Relaxed structures: P213 PdGa(100) on P63/mmc MgMoN2(0001)

3 cells of PdGa(100) on 10 of MgMoN2(0001), with [010] along [1-100]; the film is strained by +2.9% and −0.9% in the plane and −0.8% along its normal. The learned potential PET-MAD placed the film on the substrate, for up to three pairs of terminations. DFT then relaxed up to 6 Å on each side of the interface, with the rest of the substrate held and the rest of the film rigid, and the same atoms of each slab alone.

The interface (30 Ga, 50 Mg, 50 Mo, 100 N and 30 Pd atoms), relaxed in r2SCAN+rVV10:
260
Lattice="0 5.0339 0 -14.5315 0 0 0 0 51.2" pbc="T T F"
Mg -14.527 0.036 6.546
Mg -11.621 0.036 6.546
Mg -8.714 0.036 6.546
Mg -5.808 0.036 6.546
Mg -2.902 0.036 6.546
N -13.076 4.212 7.72
N -10.17 4.212 7.72
N -7.263 4.212 7.72
N -4.357 4.212 7.72
N -1.451 4.212 7.72
N -14.53 1.663 7.787
N -11.623 1.663 7.787
N -8.717 1.663 7.787
N -5.811 1.663 7.787
N -2.904 1.663 7.787
Mo -13.077 0.851 9.028
Mo -10.171 0.851 9.028
Mo -7.265 0.851 9.028
Mo -4.359 0.851 9.028
Mo -1.452 0.851 9.028
Mo -11.625 3.339 8.961
Mo -8.719 3.339 8.961
Mo -5.812 3.339 8.961
Mo -2.906 3.339 8.961
Mo 0 3.339 8.961
N -11.624 1.691 10.308
N -8.718 1.691 10.308
N -5.812 1.691 10.308
N -2.906 1.691 10.308
N 0.001 1.691 10.308
N -13.077 4.181 10.267
N -10.171 4.181 10.267
N -7.264 4.181 10.267
N -4.358 4.181 10.267
N -1.452 4.181 10.267
Mg -13.077 2.523 11.606
Mg -10.171 2.523 11.606
Mg -7.265 2.523 11.606
Mg -4.359 2.523 11.606
Mg -1.452 2.523 11.606
Mg -11.624 5.031 11.601
Mg -8.717 5.031 11.601
Mg -5.811 5.031 11.601
Mg -2.905 5.031 11.601
Mg 0.001 5.031 11.601
N -13.078 0.839 12.945
N -10.172 0.839 12.945
N -7.266 0.839 12.945
N -4.359 0.839 12.945
N -1.453 0.839 12.945
N -11.625 3.356 12.945
N -8.719 3.356 12.945
N -5.813 3.356 12.945
N -2.906 3.356 12.945
N 0 3.356 12.945
Mo -11.625 1.678 14.238
Mo -8.719 1.678 14.238
Mo -5.813 1.678 14.238
Mo -2.906 1.678 14.238
Mo 0 1.678 14.238
Mo -13.078 4.195 14.238
Mo -10.172 4.195 14.238
Mo -7.266 4.195 14.238
Mo -4.359 4.195 14.238
Mo -1.453 4.195 14.238
N -13.078 0.839 15.53
N -10.172 0.839 15.53
N -7.266 0.839 15.53
N -4.359 0.839 15.53
N -1.453 0.839 15.53
N -11.625 3.356 15.53
N -8.719 3.356 15.53
N -5.813 3.356 15.53
N -2.906 3.356 15.53
N 0 3.356 15.53
Mg -11.625 0 16.864
Mg -8.719 0 16.864
Mg -5.813 0 16.864
Mg -2.906 0 16.864
Mg 0 0 16.864
Mg -13.078 2.517 16.864
Mg -10.172 2.517 16.864
Mg -7.266 2.517 16.864
Mg -4.359 2.517 16.864
Mg -1.453 2.517 16.864
N -11.625 1.678 18.198
N -8.719 1.678 18.198
N -5.813 1.678 18.198
N -2.906 1.678 18.198
N 0 1.678 18.198
N -13.078 4.195 18.198
N -10.172 4.195 18.198
N -7.266 4.195 18.198
N -4.359 4.195 18.198
N -1.453 4.195 18.198
Mo -13.078 0.839 19.49
Mo -10.172 0.839 19.49
Mo -7.266 0.839 19.49
Mo -4.359 0.839 19.49
Mo -1.453 0.839 19.49
Mo -11.625 3.356 19.49
Mo -8.719 3.356 19.49
Mo -5.813 3.356 19.49
Mo -2.906 3.356 19.49
Mo 0 3.356 19.49
N -11.625 1.678 20.782
N -8.719 1.678 20.782
N -5.813 1.678 20.782
N -2.906 1.678 20.782
N 0 1.678 20.782
N -13.078 4.195 20.782
N -10.172 4.195 20.782
N -7.266 4.195 20.782
N -4.359 4.195 20.782
N -1.453 4.195 20.782
Mg -11.625 0 22.116
Mg -8.719 0 22.116
Mg -5.813 0 22.116
Mg -2.906 0 22.116
Mg 0 0 22.116
Mg -13.078 2.517 22.116
Mg -10.172 2.517 22.116
Mg -7.266 2.517 22.116
Mg -4.359 2.517 22.116
Mg -1.453 2.517 22.116
N -13.078 0.839 23.45
N -10.172 0.839 23.45
N -7.266 0.839 23.45
N -4.359 0.839 23.45
N -1.453 0.839 23.45
N -11.625 3.356 23.45
N -8.719 3.356 23.45
N -5.813 3.356 23.45
N -2.906 3.356 23.45
N 0 3.356 23.45
Mo -11.625 1.678 24.742
Mo -8.719 1.678 24.742
Mo -5.813 1.678 24.742
Mo -2.906 1.678 24.742
Mo 0 1.678 24.742
Mo -13.078 4.195 24.742
Mo -10.172 4.195 24.742
Mo -7.266 4.195 24.742
Mo -4.359 4.195 24.742
Mo -1.453 4.195 24.742
N -13.078 0.839 26.035
N -10.172 0.839 26.035
N -7.266 0.839 26.035
N -4.359 0.839 26.035
N -1.453 0.839 26.035
N -11.625 3.356 26.035
N -8.719 3.356 26.035
N -5.813 3.356 26.035
N -2.906 3.356 26.035
N 0 3.356 26.035
Mg -11.624 0.008 27.388
Mg -8.72 0.009 27.39
Mg -5.814 0.007 27.387
Mg -2.907 0.007 27.383
Mg 0.001 0.007 27.385
Mg -13.078 2.515 27.394
Mg -10.171 2.517 27.397
Mg -7.266 2.515 27.397
Mg -4.361 2.515 27.392
Mg -1.453 2.515 27.391
N -11.625 1.673 28.727
N -8.719 1.674 28.729
N -5.814 1.671 28.724
N -2.907 1.672 28.718
N 0.001 1.671 28.719
N -13.078 4.209 28.694
N -10.171 4.215 28.696
N -7.266 4.21 28.701
N -4.361 4.211 28.687
N -1.452 4.21 28.689
Mo -13.079 0.824 30.028
Mo -10.173 0.834 30.035
Mo -7.265 0.825 30.033
Mo -4.356 0.828 30.024
Mo -1.456 0.828 30.021
Mo -11.627 3.374 29.979
Mo -8.719 3.376 29.985
Mo -5.811 3.372 29.981
Mo -2.907 3.374 29.97
Mo -0.001 3.373 29.977
N -0.015 1.692 31.245
N -13.074 4.168 31.204
N -10.176 4.189 31.195
N -7.266 4.168 31.22
N -4.357 4.181 31.186
N -1.458 4.18 31.195
N -11.625 1.709 31.267
N -8.727 1.71 31.265
N -5.792 1.695 31.255
N -2.905 1.709 31.253
Mg -7.233 2.446 32.448
Mg -13.122 2.47 32.452
Mg -1.452 2.534 32.465
Mg -10.18 2.592 32.477
Mg -4.341 2.564 32.473
Ga -0.306 0.031 34.227
Ga -5.155 0.059 34.242
Ga -10.003 0.1 34.28
Pd -2.771 4.125 34.312
Pd -12.435 4.191 34.322
Pd -7.625 4.236 34.312
Ga -2.854 1.651 34.994
Pd -5.266 2.607 35.013
Pd -0.342 2.574 34.971
Ga -12.475 1.695 35.088
Ga -7.712 1.72 35.113
Pd -10.062 2.658 35.114
Pd -11.108 0.154 36.643
Pd -6.245 0.169 36.615
Pd -1.42 0.171 36.589
Ga -13.527 4.125 36.664
Ga -3.828 4.123 36.659
Ga -8.651 4.154 36.684
Ga -1.37 2.617 37.438
Pd -13.546 1.582 37.529
Pd -3.844 1.587 37.518
Ga -11.068 2.607 37.509
Ga -6.205 2.618 37.482
Pd -8.694 1.59 37.555
Ga -10.127 0.071 39.047
Ga -5.272 0.082 39.038
Ga -0.45 0.078 39.028
Pd -12.516 4.093 38.994
Pd -7.648 4.094 38.997
Pd -2.81 4.083 38.977
Ga -12.564 1.654 39.904
Ga -7.72 1.654 39.904
Ga -2.877 1.654 39.904
Pd -10.092 2.645 39.97
Pd -5.249 2.645 39.97
Pd -0.405 2.645 39.97
Pd -11.088 0.115 41.368
Pd -6.244 0.115 41.368
Pd -1.4 0.115 41.368
Ga -13.477 4.169 41.442
Ga -8.633 4.169 41.442
Ga -3.79 4.169 41.442
Pd -13.499 1.566 42.292
Pd -8.656 1.566 42.292
Pd -3.812 1.566 42.292
Ga -11.06 2.588 42.295
Ga -6.216 2.588 42.295
Ga -1.372 2.588 42.295
Pd -12.507 4.117 43.786
Pd -7.663 4.117 43.786
Pd -2.819 4.117 43.786
Ga -10.105 0.029 44.029
Ga -5.261 0.029 44.029
Ga -0.418 0.029 44.029
Pd -10.024 2.564 44.6
Pd -5.18 2.564 44.6
Pd -0.336 2.564 44.6
Ga -12.406 1.642 44.652
Ga -7.562 1.642 44.652
Ga -2.718 1.642 44.652

The strained slab of P213 PdGa(100) alone (30 Ga and 30 Pd atoms), relaxed in r2SCAN+rVV10:
60
Lattice="0 5.0339 0 -14.5315 0 0 0 0 24" pbc="T T F"
Ga -9.984 0.114 6.821
Ga -5.14 0.113 6.821
Ga -0.296 0.113 6.821
Pd -12.455 4.217 6.855
Pd -7.611 4.218 6.855
Pd -2.767 4.217 6.855
Ga -12.526 1.73 7.416
Ga -7.682 1.731 7.417
Ga -2.838 1.73 7.416
Pd -10.083 2.656 7.644
Pd -5.239 2.656 7.644
Pd -0.395 2.656 7.644
Pd -11.099 0.191 9.136
Pd -6.255 0.191 9.136
Pd -1.411 0.191 9.136
Ga -13.485 4.154 9.184
Ga -8.641 4.154 9.183
Ga -3.797 4.154 9.184
Ga -11.055 2.613 10.01
Ga -6.211 2.613 10.01
Ga -1.367 2.613 10.01
Pd -13.517 1.595 10.059
Pd -8.673 1.595 10.059
Pd -3.829 1.595 10.059
Pd -12.502 4.109 11.51
Pd -7.659 4.109 11.51
Pd -2.815 4.109 11.51
Ga -10.128 0.105 11.559
Ga -5.285 0.105 11.559
Ga -0.441 0.105 11.559
Ga -12.565 1.679 12.431
Ga -7.721 1.679 12.431
Ga -2.877 1.679 12.431
Pd -10.093 2.67 12.497
Pd -5.249 2.67 12.497
Pd -0.406 2.67 12.497
Pd -11.088 0.14 13.895
Pd -6.245 0.14 13.895
Pd -1.401 0.14 13.895
Ga -13.478 4.194 13.968
Ga -8.634 4.194 13.968
Ga -3.79 4.194 13.968
Pd -13.5 1.591 14.819
Pd -8.656 1.591 14.819
Pd -3.813 1.591 14.819
Ga -11.06 2.613 14.822
Ga -6.216 2.613 14.822
Ga -1.373 2.613 14.822
Pd -12.507 4.142 16.313
Pd -7.663 4.142 16.313
Pd -2.82 4.142 16.313
Ga -10.106 0.054 16.556
Ga -5.262 0.054 16.556
Ga -0.418 0.054 16.556
Pd -10.024 2.589 17.127
Pd -5.181 2.589 17.127
Pd -0.337 2.589 17.127
Ga -12.407 1.667 17.179
Ga -7.563 1.667 17.179
Ga -2.719 1.667 17.179
